Relaxed surfaces of TaMoC (P4/nmm)

Miller indices refer to the conventional cell with roughly a = 3.1 Å, c = 7.7 Å. A slab's termination, or an adsorbate's site, needn't be the most stable one. Unless it was free, the lattice is the bulk crystal's, which may come from another functional.

A (001) slab (4 C, 4 Mo and 4 Ta atoms), relaxed in RPBE:
12
Lattice="3.1917 0 0 0 3.1917 0 0 0 28.2548" pbc="T T F"
C 0.798 0.798 7.378
Ta 2.394 2.394 7.662
Mo 0.798 0.798 9.584
Mo 2.394 2.394 10.932
Ta 0.798 0.798 13.028
C 2.394 2.394 13.057
C 0.798 0.798 15.198
Ta 2.394 2.394 15.227
Mo 0.798 0.798 17.323
Mo 2.394 2.394 18.671
Ta 0.798 0.798 20.593
C 2.394 2.394 20.877

A (001) slab with H added as an adsorbate (16 C, 1 H, 16 Mo and 16 Ta atoms), relaxed in RPBE with the first 24 atoms held:
49
Lattice="6.3833 0 0 0 6.3833 0 0 0 28.2548" pbc="T T F"
C 0.798 0.798 6.128
C 3.99 0.798 6.128
C 0.798 3.99 6.128
C 3.99 3.99 6.128
Ta 2.394 2.394 6.412
Ta 5.585 2.394 6.412
Ta 2.394 5.585 6.412
Ta 5.585 5.585 6.412
Mo 0.798 0.798 8.334
Mo 3.99 0.798 8.334
Mo 0.798 3.99 8.334
Mo 3.99 3.99 8.334
Mo 2.394 2.394 9.682
Mo 5.585 2.394 9.682
Mo 2.394 5.585 9.682
Mo 5.585 5.585 9.682
Ta 0.798 0.798 11.778
Ta 3.99 0.798 11.778
C 2.394 2.394 11.807
C 5.585 2.394 11.807
Ta 0.798 3.99 11.778
Ta 3.99 3.99 11.778
C 2.394 5.585 11.807
C 5.585 5.585 11.807
C 0.797 0.798 13.949
C 3.99 0.798 13.95
Ta 2.394 2.394 13.981
Ta 5.586 2.394 13.983
C 0.797 3.991 13.95
C 3.99 3.991 13.951
Ta 2.394 5.586 13.983
Ta 5.585 5.585 13.983
Mo 0.816 0.816 16.077
Mo 3.973 0.816 16.078
Mo 0.816 3.972 16.078
Mo 3.972 3.972 16.079
Mo 5.586 2.395 17.435
Mo 2.396 5.585 17.435
Mo 5.587 5.586 17.402
Mo 2.392 2.39 17.537
Ta 0.768 0.768 19.309
Ta 4.027 0.773 19.312
Ta 0.774 4.026 19.314
Ta 4.021 4.021 19.318
C 5.59 5.588 19.619
C 5.595 2.397 19.66
C 2.398 5.594 19.66
C 2.412 2.41 19.823
H 2.347 2.324 20.927

A (001) slab with H added as an adsorbate (16 C, 1 H, 16 Mo and 16 Ta atoms), relaxed in RPBE with the first 24 atoms held:
49
Lattice="6.3833 0 0 0 6.3833 0 0 0 28.2548" pbc="T T F"
C 0.798 0.798 6.128
C 3.99 0.798 6.128
C 0.798 3.99 6.128
C 3.99 3.99 6.128
Ta 2.394 2.394 6.412
Ta 5.585 2.394 6.412
Ta 2.394 5.585 6.412
Ta 5.585 5.585 6.412
Mo 0.798 0.798 8.334
Mo 3.99 0.798 8.334
Mo 0.798 3.99 8.334
Mo 3.99 3.99 8.334
Mo 2.394 2.394 9.682
Mo 5.585 2.394 9.682
Mo 2.394 5.585 9.682
Mo 5.585 5.585 9.682
Ta 0.798 0.798 11.778
Ta 3.99 0.798 11.778
C 2.394 2.394 11.807
C 5.585 2.394 11.807
Ta 0.798 3.99 11.778
Ta 3.99 3.99 11.778
C 2.394 5.585 11.807
C 5.585 5.585 11.807
C 0.798 0.798 13.955
C 3.99 0.798 13.953
Ta 2.396 2.396 13.979
Ta 5.583 2.396 13.979
C 0.798 3.99 13.953
C 3.99 3.99 13.954
Ta 2.396 5.583 13.979
Ta 5.583 5.583 13.979
Mo 0.798 0.798 16.079
Mo 3.99 0.798 16.085
Mo 0.798 3.99 16.085
Mo 3.99 3.99 16.092
Mo 2.39 2.39 17.406
Mo 5.589 2.39 17.406
Mo 2.39 5.589 17.406
Mo 5.589 5.589 17.406
Ta 3.99 3.99 19.328
Ta 3.99 0.798 19.355
Ta 0.798 3.99 19.355
Ta 0.798 0.798 19.594
C 2.4 2.4 19.6
C 5.579 2.4 19.6
C 2.4 5.579 19.6
C 5.579 5.579 19.6
H 0.798 0.798 21.387

A (001) slab with S added as an adsorbate (16 C, 16 Mo, 1 S and 16 Ta atoms), relaxed in RPBE with the first 24 atoms held:
49
Lattice="6.3833 0 0 0 6.3833 0 0 0 28.2548" pbc="T T F"
C 0.798 0.798 6.128
C 3.99 0.798 6.128
C 0.798 3.99 6.128
C 3.99 3.99 6.128
Ta 2.394 2.394 6.412
Ta 5.585 2.394 6.412
Ta 2.394 5.585 6.412
Ta 5.585 5.585 6.412
Mo 0.798 0.798 8.334
Mo 3.99 0.798 8.334
Mo 0.798 3.99 8.334
Mo 3.99 3.99 8.334
Mo 2.394 2.394 9.682
Mo 5.585 2.394 9.682
Mo 2.394 5.585 9.682
Mo 5.585 5.585 9.682
Ta 0.798 0.798 11.778
Ta 3.99 0.798 11.778
C 2.394 2.394 11.807
C 5.585 2.394 11.807
Ta 0.798 3.99 11.778
Ta 3.99 3.99 11.778
C 2.394 5.585 11.807
C 5.585 5.585 11.807
C 0.8 0.799 13.953
C 3.993 0.799 13.95
Ta 2.4 2.394 13.974
Ta 5.591 2.394 13.977
C 0.8 3.989 13.953
C 3.993 3.988 13.95
Ta 2.396 5.585 13.985
Ta 5.584 5.585 13.99
Mo 0.818 0.803 16.084
Mo 3.973 0.802 16.083
Mo 0.818 3.984 16.084
Mo 3.973 3.985 16.083
Mo 5.581 2.394 17.382
Mo 2.394 5.585 17.44
Mo 5.584 5.585 17.385
Mo 2.373 2.394 17.511
Ta 4.039 0.765 19.308
Ta 4.039 4.023 19.308
Ta 0.8 0.757 19.422
Ta 0.8 4.03 19.422
C 5.57 2.394 19.51
C 5.62 5.585 19.631
C 2.426 5.585 19.69
C 2.531 2.394 19.758
S 1.551 2.394 21.281

A (001) slab with S added as an adsorbate (16 C, 16 Mo, 1 S and 16 Ta atoms), relaxed in RPBE with the first 24 atoms held:
49
Lattice="6.3833 0 0 0 6.3833 0 0 0 28.2548" pbc="T T F"
C 0.798 0.798 6.128
C 3.99 0.798 6.128
C 0.798 3.99 6.128
C 3.99 3.99 6.128
Ta 2.394 2.394 6.412
Ta 5.585 2.394 6.412
Ta 2.394 5.585 6.412
Ta 5.585 5.585 6.412
Mo 0.798 0.798 8.334
Mo 3.99 0.798 8.334
Mo 0.798 3.99 8.334
Mo 3.99 3.99 8.334
Mo 2.394 2.394 9.682
Mo 5.585 2.394 9.682
Mo 2.394 5.585 9.682
Mo 5.585 5.585 9.682
Ta 0.798 0.798 11.778
Ta 3.99 0.798 11.778
C 2.394 2.394 11.807
C 5.585 2.394 11.807
Ta 0.798 3.99 11.778
Ta 3.99 3.99 11.778
C 2.394 5.585 11.807
C 5.585 5.585 11.807
C 3.994 3.994 13.949
C 0.803 0.803 13.951
C 3.993 0.804 13.952
Ta 2.4 2.4 13.974
Ta 5.591 2.399 13.982
C 0.804 3.993 13.952
Ta 2.399 5.591 13.982
Ta 5.587 5.587 13.993
Mo 0.812 0.812 16.079
Mo 3.988 0.814 16.085
Mo 0.814 3.988 16.085
Mo 3.988 3.988 16.083
Mo 5.586 2.397 17.417
Mo 2.397 5.586 17.417
Mo 5.588 5.588 17.399
Mo 2.383 2.383 17.493
Ta 4.052 4.052 19.31
Ta 0.784 0.784 19.428
Ta 4.048 0.798 19.357
Ta 0.798 4.048 19.357
C 5.614 2.434 19.607
C 2.434 5.614 19.607
C 2.488 2.488 19.676
C 5.617 5.617 19.652
S 1.982 1.982 21.336

A (001) slab with S added as an adsorbate (16 C, 16 Mo, 1 S and 16 Ta atoms), relaxed in RPBE with the first 24 atoms held:
49
Lattice="6.3833 0 0 0 6.3833 0 0 0 28.2548" pbc="T T F"
C 0.798 0.798 6.128
C 3.99 0.798 6.128
C 0.798 3.99 6.128
C 3.99 3.99 6.128
Ta 2.394 2.394 6.412
Ta 5.585 2.394 6.412
Ta 2.394 5.585 6.412
Ta 5.585 5.585 6.412
Mo 0.798 0.798 8.334
Mo 3.99 0.798 8.334
Mo 0.798 3.99 8.334
Mo 3.99 3.99 8.334
Mo 2.394 2.394 9.682
Mo 5.585 2.394 9.682
Mo 2.394 5.585 9.682
Mo 5.585 5.585 9.682
Ta 0.798 0.798 11.778
Ta 3.99 0.798 11.778
C 2.394 2.394 11.807
C 5.585 2.394 11.807
Ta 0.798 3.99 11.778
Ta 3.99 3.99 11.778
C 2.394 5.585 11.807
C 5.585 5.585 11.807
C 0.798 0.798 13.941
C 3.99 0.798 13.954
Ta 2.397 2.397 13.98
Ta 5.583 2.397 13.98
C 0.798 3.99 13.954
C 3.99 3.99 13.967
Ta 2.397 5.583 13.98
Ta 5.583 5.583 13.98
Mo 0.798 0.798 16.066
Mo 3.99 0.798 16.09
Mo 0.798 3.99 16.09
Mo 3.99 3.99 16.109
Mo 2.377 2.377 17.42
Mo 5.603 2.377 17.42
Mo 2.377 5.603 17.42
Mo 5.603 5.603 17.42
Ta 3.99 0.798 19.339
Ta 0.798 3.99 19.339
Ta 3.99 3.99 19.349
C 2.406 2.406 19.573
C 5.573 2.406 19.573
C 2.406 5.573 19.573
C 5.573 5.573 19.573
Ta 0.798 0.798 19.947
S 0.798 0.798 22.156
